Relaxed crystal structures

CeCuAgIn (F-43m), relaxed in r2SCAN:
{"group": "F-43m", "cell": {"a": 6.961}, "sites": [["Ce", "4a", 0, 0, 0], ["Cu", "4c", 0.25, 0.25, 0.25], ["Ag", "4d", 0.75, 0.75, 0.75], ["In", "4b", 0.5, 0.5, 0.5]]}

TmCuAgIn (F-43m), relaxed in r2SCAN:
{"group": "F-43m", "cell": {"a": 6.711}, "sites": [["Tm", "4a", 0, 0, 0], ["Cu", "4c", 0.25, 0.25, 0.25], ["Ag", "4d", 0.75, 0.75, 0.75], ["In", "4b", 0.5, 0.5, 0.5]]}

Ti4CuAg (P4/mmm), relaxed in revTPSS:
{"group": "P4/mmm", "cell": {"a": 2.916, "c": 11.181}, "sites": [["Ti", "2g", 0, 0, 0.3194], ["Ti", "2h", 0.5, 0.5, 0.1518], ["Cu", "1a", 0, 0, 0], ["Ag", "1d", 0.5, 0.5, 0.5]]}
